Relaxed structures: amorphous B64Si31Y5 oxide

A learned potential made each cell by melting and quenching, and DFT then relaxed it at 0 K.

A cell of the glass, with its volume free (B24O63Si12Y2), relaxed in r2SCAN+rVV10:
101
Lattice="10.9301 0 0 0 10.9301 0 0 0 10.9301" pbc="T T T"
O 10.431 5.721 0.02
O 9.803 8.034 0.235
O 1.137 9.008 0.157
O 4.389 8.367 0.319
O 7.815 0.77 0.611
B 9.717 6.715 0.629
B 1.641 8.377 1.22
O 10.511 3.261 1.259
O 6.973 8.936 1.481
O 8.752 6.41 1.567
B 4.022 8.737 1.596
O 1.148 7.181 1.694
B 7.457 1.079 1.898
O 2.717 8.897 1.902
B 0.706 3.479 2.015
O 3.42 5.776 1.989
O 6.136 6.255 2.14
O 6.489 2.007 2.156
O 1.541 2.441 2.296
O 7.563 4.093 2.283
B 6.418 3.337 2.382
O 0.943 4.76 2.396
Si 7.65 5.714 2.489
Si 1.892 6.025 2.554
O 4.893 8.883 2.626
B 6.268 8.925 2.608
O 5.207 3.916 2.729
Si 4.826 5.503 2.765
O 8.043 0.37 2.927
B 2.466 2.477 3.33
O 3.335 1.392 3.418
O 6.897 9.081 3.829
O 7.959 5.955 4.058
O 2.004 6.436 4.124
Si 7.943 10.26 4.171
O 2.485 3.441 4.262
O 4.605 6.114 4.262
B 3.967 1.248 4.614
O 9.422 9.726 4.602
O 5.299 1.255 4.765
Si 3.33 6.755 4.993
B 7.802 5.196 5.18
O 3.367 8.374 5.208
O 7.42 0.001 5.549
O 8.764 4.305 5.564
O 1.796 10.102 5.74
O 3.165 1.122 5.771
B 1.956 0.49 5.877
O 6.643 5.218 5.928
B 9.834 9.616 5.909
Si 6.315 1.073 6.018
B 2.48 8.958 6.069
O 0.921 1.372 6.161
O 7.088 2.437 6.317
Y 2.27 3.469 6.36
B 10.509 1.077 6.472
O 3.172 6.097 6.496
O 9.905 8.402 6.518
O 9.702 2.122 6.626
Si 8.479 3.16 6.687
O 10.142 10.723 6.654
O 4.295 3.467 7.009
O 0.501 4.473 7
B 6.367 5.703 7.157
O 5.53 0.521 7.304
O 2.172 8.377 7.261
O 6.907 6.953 7.422
B 0.356 5.534 7.769
Si 2.657 6.932 7.844
O 10.092 6.239 7.91
Si 9.924 7.836 8.037
B 4.762 4.047 8.117
O 5.67 5.092 8.147
O 8.332 3.779 8.168
O 1.468 6.08 8.465
B 7.172 7.643 8.53
O 8.426 8.186 8.718
Si 5.215 0.216 8.844
O 2.19 2.506 8.804
O 3.825 7.164 8.929
O 4.509 9.69 8.936
O 0.019 8.531 9.036
B 3.54 2.461 9.21
O 4.247 3.629 9.345
O 0.376 1.112 9.442
O 4.131 1.256 9.431
B 0.911 2.365 9.366
B 7.978 3.361 9.425
O 8.909 1.064 9.473
O 6.317 7.955 9.568
O 6.632 0.072 9.659
O 7.017 2.423 9.709
O 0.277 3.507 9.746
Si 4.688 8.283 9.696
B 10.109 0.512 9.806
B 7.568 1.181 10.107
B 10.839 8.908 10.407
O 8.635 3.92 10.481
O 10.095 10.234 10.462
Y 7.986 9.437 10.751
Si 10.18 4.118 10.851

A cell of the glass, with its volume free (B24O61Si11Y2), relaxed in r2SCAN+rVV10:
98
Lattice="10.8713 0 0 0 10.8713 0 0 0 10.8713" pbc="T T T"
O 10.39 3.443 0.024
B 6.763 0.028 0.081
O 5.747 4.415 0.292
Si 2.461 6.5 0.426
B 9.164 0.265 0.639
O 3.968 5.934 0.575
Si 7.268 4.742 0.675
O 7.823 0.444 0.839
Si 0.439 4.5 0.855
O 7.43 6.345 0.886
O 10.212 5.591 1.359
O 10.079 0.447 1.637
Y 2.57 10.712 1.748
O 1.902 7.056 1.839
B 7.581 7.286 1.873
O 7.658 3.946 2.028
O 1.219 3.819 2.074
O 6.524 8.046 2.272
O 4.61 10.582 2.31
O 8.796 7.484 2.495
O 2.078 1.678 2.613
B 1.081 2.534 2.613
B 9.84 1.207 2.765
Si 9.808 6.243 2.783
O 10.665 2.238 3.088
B 1.603 6.637 3.1
B 8.17 4.098 3.279
B 5.848 8.042 3.449
O 1.63 9.618 3.39
O 8.716 1.028 3.514
B 5.038 10.417 3.546
O 0.311 6.6 3.552
O 8.953 5.157 3.651
O 2.641 6.209 3.888
O 5.618 6.815 4.07
O 5.436 9.176 4.058
O 7.878 3.168 4.244
O 4.973 0.557 4.53
B 8.491 1.965 4.484
B 2.731 5.258 4.843
Si 1.506 9.659 4.96
O 1.783 4.33 5.101
O 3.963 5.233 5.539
Si 5.075 6.45 5.535
O 9.622 7.695 5.513
O 1.418 8.128 5.605
O 0.194 10.462 5.571
O 2.793 10.365 5.668
O 8.899 1.742 5.765
Si 4.174 0.278 5.891
B 8.52 8.377 5.972
O 7.361 7.643 6.142
O 1.466 2.207 6.208
B 1.835 3.541 6.242
O 8.593 9.684 6.343
O 9.851 3.84 6.448
Si 0.125 7.645 6.432
O 4.53 7.682 6.392
O 6.207 5.64 6.456
B 8.945 2.836 6.586
O 3.759 1.683 6.659
B 7.378 6.371 6.66
Si 10.107 10.152 6.834
O 5.041 10.27 6.949
O 0.187 6.147 7.031
B 2.368 1.678 7.107
O 2.439 3.958 7.378
Si 9.852 5.145 7.431
O 8.409 5.873 7.356
Si 4.718 8.799 7.532
O 7.973 2.966 7.559
Y 4.505 3.907 7.636
O 10.701 8.794 7.561
O 9.962 0.437 7.94
O 2.056 1.134 8.3
O 3.33 8.794 8.391
B 7.403 2.14 8.461
O 5.906 8.483 8.614
O 6.067 2.381 8.741
O 10.08 4.624 8.924
B 9.259 0.502 9.097
O 8.026 1.14 9.115
O 4.577 5.195 9.252
O 3.938 2.006 9.423
B 2.808 1.091 9.469
B 5.247 1.701 9.678
B 3.361 8.472 9.716
B 5.71 8.95 9.9
B 9.523 4.094 10.035
O 8.192 4.223 10.309
O 2.354 7.767 10.289
O 9.704 10.859 10.265
O 2.557 0.32 10.494
O 4.477 8.797 10.485
O 6.726 9.597 10.542
O 5.715 0.869 10.611
B 4.749 5.193 10.583
O 1.497 5.296 10.796

A cell of the glass, with its volume free (B24O63Si12Y2), relaxed in r2SCAN+rVV10:
101
Lattice="11.1206 0 0 0 11.1206 0 0 0 11.1206" pbc="T T T"
O 0.466 6.044 0.033
O 1.836 10.928 0.104
O 5.753 2.789 0.238
O 8.355 0.5 0.254
O 2.045 8.22 0.288
Si 4.581 5.878 0.358
O 0.853 2.186 0.526
O 8.567 5.584 0.506
B 7.819 6.67 0.499
O 4.933 7.447 0.585
O 2.998 5.765 0.719
B 5.478 10.698 0.903
B 6.179 3.709 1.134
O 5.549 4.937 1.237
O 4.696 9.666 1.316
Y 10.376 5.036 1.429
B 7.773 0.391 1.506
B 11.034 1.986 1.509
B 4.59 8.347 1.53
O 7.555 7.38 1.708
O 6.496 11.102 1.726
O 10.242 2.99 1.891
O 7.224 3.435 1.974
O 10.871 0.762 2.168
O 8.489 0.629 2.641
O 9.992 7.47 2.663
O 4.095 7.873 2.767
O 3.2 1.016 2.943
B 9.776 0.931 2.996
Si 8.448 7.019 3.005
O 0.552 5.9 3.174
O 8.544 5.402 3.258
B 0.078 7.161 3.25
O 4.908 2.667 3.354
Si 7.539 4.11 3.431
O 1.995 10.09 3.372
B 2.224 0.313 3.609
B 4.169 1.592 3.731
B 4.893 3.994 3.789
O 3.75 4.651 3.923
O 0.878 8.087 3.905
O 6.117 4.602 4.034
B 4.663 8.193 3.951
O 5.748 8.997 4.09
B 0.982 9.471 4.064
O 9.9 1.316 4.317
O 8.018 7.761 4.346
O 8.314 3.07 4.356
Y 2.368 6.033 4.475
O 1.541 0.945 4.615
B 8.756 1.893 4.847
O 4.433 0.946 4.912
O 0.205 10.13 4.962
O 4.098 7.555 5.077
Si 7.013 8.738 5.114
B 0.615 0.275 5.396
O 7.814 10.085 5.496
B 7.327 0.162 5.943
O 8.049 1.316 5.868
B 5.18 1.211 6.014
O 1.978 5.138 6.305
O 6.05 0.223 6.437
O 6.345 8.015 6.403
O 7.811 5.232 6.498
O 5.146 2.437 6.612
Si 4.76 7.851 6.595
O 0.392 0.715 6.675
O 1.866 2.854 6.986
O 4.114 9.253 7.004
B 2.343 4.134 7.115
B 7.125 4.551 7.236
O 2.882 0.392 7.447
O 1.485 9.264 7.374
Si 1.581 1.4 7.573
O 4.378 6.649 7.556
O 10.235 9.323 7.698
Si 2.917 9.929 7.813
B 5.572 2.732 7.882
O 6.41 3.823 8.062
O 3.256 4.338 8.152
B 0.375 9.3 8.196
B 9.174 9.511 8.542
Si 3.688 5.781 8.739
O 8.287 8.482 8.715
O 5.229 1.96 8.924
O 1.194 1.39 9.152
O 9.042 10.679 9.281
O 2.437 6.583 9.389
O 3.131 9.642 9.389
O 0.536 9.318 9.566
O 4.777 5.519 9.91
B 7.666 8.376 9.94
O 7.327 7.169 10.423
B 8.296 10.636 10.436
Si 4.853 1.793 10.484
Si 1.899 9.514 10.454
Si 1.802 1.341 10.669
O 3.268 2.035 10.677
O 7.543 9.513 10.723
O 5.164 0.262 10.888
Si 1.903 6.63 10.951

A cell of the glass, with its volume free (B24O63Si12Y2), relaxed in r2SCAN+rVV10:
101
Lattice="11.3119 0 0 0 11.3119 0 0 0 11.3119" pbc="T T T"
B 5.347 4.11 0.193
B 4.558 6.396 0.246
O 7.247 7.726 0.22
B 0.058 10.839 0.345
B 2.4 0.163 0.529
O 8.514 2.947 0.542
O 1.938 2.878 0.563
Si 8.838 4.515 0.733
O 1.859 7.703 0.801
O 4.42 3.69 1.08
O 7.52 5.288 1.313
Si 2.86 3.7 1.558
O 4.599 6.713 1.576
Si 7.621 6.9 1.574
O 10.074 4.919 1.703
O 2.26 5.216 1.723
O 11.144 10.874 1.701
O 2.376 11.253 1.868
B 10.229 6.255 2.045
O 9.163 7.142 2.038
Si 1.706 6.695 2.073
O 0.124 6.712 2.403
Si 0.996 0.059 2.727
B 5.261 6.833 2.763
O 6.579 7.231 2.768
O 2.991 3.019 3.03
O 0.784 1.591 3.228
O 2.4 7.346 3.37
O 8.292 1.393 3.983
O 4.637 6.585 3.953
Si 1.975 2.345 4.061
O 1.191 10.478 4.067
B 3.167 6.717 4.346
O 8.526 3.76 4.433
B 8.8 0.285 4.631
B 7.976 2.513 4.696
O 8.174 10.391 4.72
O 2.741 5.375 4.756
O 2.673 1.189 4.98
O 1.355 3.48 5.027
B 1.54 4.833 5.034
B 8.136 4.914 5.066
O 10.035 0.508 5.204
O 0.396 5.592 5.309
O 8.43 8.073 5.3
O 6.976 5.345 5.415
O 9.322 5.797 5.437
Si 1.928 11.127 5.391
O 3.328 7.466 5.636
B 8.057 9.397 5.664
O 7.107 2.372 5.757
B 10.586 5.09 5.86
B 9.183 7.173 5.933
O 2.944 10.057 6.024
B 10.732 11.07 6.088
Y 5.197 6.198 6.204
O 0.703 0.097 6.439
O 0.984 8.37 6.507
Si 2.596 8.563 6.545
O 10.169 9.929 6.601
O 10.483 4.087 6.707
O 7.455 9.638 6.857
B 7.513 2.028 7.011
O 9.961 7.39 7.031
O 5.951 7.842 7.187
O 8.851 2.098 7.32
Si 10.944 8.68 7.3
O 4.196 4.992 7.721
B 6.752 8.766 7.696
O 6.576 1.576 7.877
Si 9.737 3.296 7.958
O 3.031 8.304 8.077
O 8.623 4.405 8.434
B 3.232 4.735 8.484
O 11.199 9.027 8.85
O 3.83 10.363 8.853
O 3.121 1.606 8.963
O 10.803 2.804 8.999
O 6.976 8.9 9.074
B 3.147 9.231 9.083
B 6.626 1.314 9.215
O 2.235 4.476 9.202
O 7.743 6.428 9.219
B 8.52 5.33 9.421
Si 4.001 0.472 9.636
O 5.588 0.703 9.799
Y 1.416 2.503 9.868
B 10.359 9.173 9.937
O 7.701 1.694 10.006
Si 7.788 7.862 9.999
O 9.336 8.303 10.071
O 2.498 9.014 10.283
O 9.201 5.173 10.604
O 3.748 7.11 10.737
O 10.527 10.147 10.867
B 7.485 2.604 10.992
O 6.297 3.269 11.011
O 5.267 5.379 10.987
O 1.165 0.204 11.116
B 2.696 7.926 11.071
O 3.562 0.279 11.203

A cell of the glass, with its volume free (B24O61Si11Y2), relaxed in r2SCAN+rVV10:
98
Lattice="10.9998 0 0 0 10.9998 0 0 0 10.9998" pbc="T T T"
O 5.644 0.191 0.131
Si 0.002 0.602 0.123
O 8.205 6.96 0.122
O 1.624 0.751 0.203
O 10.238 2.04 0.214
B 5.105 1.343 0.669
B 9.495 6.719 0.731
O 6.864 8.874 0.714
Si 5.401 9.71 0.679
O 3.768 1.52 0.768
B 2.48 1.261 1.118
O 5.988 2.302 1.081
O 9.669 5.349 1.163
O 10.363 10.617 1.186
O 9.588 7.612 2.039
Y 8.763 9.705 2.113
O 4.606 9.848 2.091
B 5.963 2.824 2.327
O 0.628 3.776 2.33
O 2.025 1.542 2.391
Si 10.66 5.062 2.394
O 0.579 6.43 2.598
O 6.87 3.803 2.67
B 10.807 7.544 2.679
O 7.257 0.052 2.783
O 4.991 2.436 3.23
Si 1.479 2.768 3.274
O 6.825 6.372 3.342
B 4.884 9.411 3.349
O 5.891 8.481 3.444
O 0.142 8.629 3.461
O 9.801 4.989 3.765
O 2.73 3.581 3.913
Si 6.653 4.839 3.886
B 6.394 7.423 4.089
B 7.415 10.774 4.092
Si 4.259 3.353 4.363
O 5.105 4.749 4.403
O 4.223 9.816 4.443
O 8.36 9.764 4.441
O 0.548 2.187 4.474
Si 1.066 8.701 4.792
O 1.895 10.071 4.819
O 6.676 0.421 5.044
O 2.01 7.401 4.954
B 3.182 10.506 4.993
O 7.647 4.598 5.137
Si 9.248 4.866 5.256
O 6.587 7.367 5.484
O 3.391 0.592 5.766
O 4.42 2.689 5.826
Si 0.113 2.55 5.991
O 9.918 3.622 6.002
O 4.317 7.137 5.999
O 9.555 6.217 6.109
O 0.035 8.652 6.053
B 4.406 1.391 6.243
Si 2.777 6.736 6.209
O 2.535 5.143 6.258
B 5.59 6.866 6.351
Y 8.524 8.625 6.37
Si 6.743 0.278 6.672
O 10.515 1.256 6.754
O 1.391 3.131 6.782
O 5.342 0.952 7.141
O 8.103 1.158 7.056
O 6.937 9.766 7.134
B 9.355 0.668 7.167
B 1.935 4.31 7.179
O 5.895 6.115 7.424
B 0.222 8.387 7.434
B 9.502 6.383 7.611
O 2.126 7.425 7.557
O 9.566 10.376 7.699
O 8.092 6.885 7.828
B 7.126 5.915 7.992
O 10.335 7.51 7.968
O 0.673 9.419 8.243
O 9.769 5.221 8.378
O 1.901 4.741 8.474
O 7.44 4.746 8.607
B 10.711 10.311 8.555
B 8.759 4.472 8.928
B 2.581 7.334 8.893
O 3.936 7.226 9.073
O 0.39 3.201 9.511
B 1.012 4.403 9.48
O 10.707 0.137 9.591
O 9.014 3.438 9.773
O 1.699 7.403 9.899
B 4.812 7.747 9.975
B 10.211 2.933 10.191
O 6.068 7.196 10.152
B 0.66 6.662 10.421
O 0.807 5.289 10.49
O 4.451 8.852 10.69
O 10.568 7.263 10.918
B 7.078 7.638 10.999

A cell of the glass, with its volume free (B25O63Si12Y), relaxed in r2SCAN+rVV10:
101
Lattice="11.0196 0 0 0 11.0196 0 0 0 11.0196" pbc="T T T"
B 8.302 5.265 0.206
O 1.463 5.859 0.34
B 1.463 0.754 0.498
Si 8.218 1.821 0.526
O 9.759 2.236 0.493
O 2.163 8.125 0.529
O 1.393 10.398 0.569
O 7.419 6.17 0.704
B 4.772 9.694 0.704
B 1.259 7.133 0.767
B 2.34 9.453 0.782
O 9.467 4.966 0.863
O 7.234 3.052 1.035
B 9.933 7.677 1.061
B 10.829 2.443 1.329
O 3.559 9.85 1.288
O 0.766 1.489 1.402
O 5.918 9.963 1.397
O 7.973 0.617 1.59
B 6.007 2.811 1.619
O 0.145 7.382 1.565
O 5.535 1.524 1.683
B 7.637 7.064 1.722
O 8.815 7.733 1.873
Si 6.479 0.262 2.122
O 10.896 3.556 2.109
B 10.028 4.625 2.05
O 5.276 3.819 2.177
O 6.566 7.231 2.57
O 3.058 2.502 3.038
O 9.771 5.273 3.232
Si 4.085 3.716 3.278
O 3.248 5.105 3.253
O 6.49 0.244 3.722
B 2.708 1.375 3.71
O 3.588 0.339 3.781
B 6.521 7.109 3.915
O 4.361 9.214 4.238
O 1.456 1.247 4.267
B 4.171 7.882 4.406
O 5.27 7.068 4.526
O 2.888 7.38 4.52
Si 10.494 4.87 4.632
O 1.009 5.39 4.607
Si 2.559 5.78 4.554
O 7.771 9.526 4.647
O 7.662 6.979 4.661
B 3.688 10.327 4.66
O 4.703 3.565 4.785
B 6.866 10.518 4.786
O 10.303 3.283 4.859
B 1.027 1.587 5.495
B 9.831 2.251 5.63
Si 8.183 8.24 5.554
O 9.787 8.366 5.75
O 10.755 1.283 5.912
B 4.387 4.234 5.942
O 3.336 5.24 5.912
O 9.784 5.493 5.937
O 3.234 10.435 5.935
O 6.272 10.764 5.986
O 8.54 2.107 6.061
O 1.87 2.238 6.379
O 1.054 9.332 6.727
B 7.667 2.667 6.972
O 7.457 8.174 6.96
Si 10.807 8.402 7.012
O 4.994 4.159 7.11
B 10.191 6.036 7.113
O 0.285 6.851 7.186
Si 2.349 10.119 7.238
Si 6.475 0.359 7.445
O 6.561 1.964 7.356
O 7.952 3.866 7.519
B 2.027 1.823 7.681
O 1.976 0.488 7.969
Y 4.411 5.963 8.041
O 9.403 5.923 8.214
O 6.752 6.159 8.179
B 6.913 7.681 8.167
O 5.436 8.066 8.216
O 7.834 10.88 8.189
O 10.061 8.89 8.339
O 3.17 9.204 8.308
O 5.234 10.827 8.335
Si 7.997 5.137 8.476
O 2.216 2.776 8.641
Si 4.703 9.382 8.844
O 7.632 8.111 9.318
B 8.188 0.167 9.478
Si 9.077 8.754 9.609
O 3.201 5.614 9.688
O 7.804 1.36 10.04
B 2.222 2.634 10.016
O 8.06 4.68 10.013
O 8.894 10.274 10.197
O 4.852 9.285 10.427
O 2.194 1.356 10.536
B 2.327 5.113 10.573
O 9.851 7.899 10.736
O 2.2 3.732 10.806
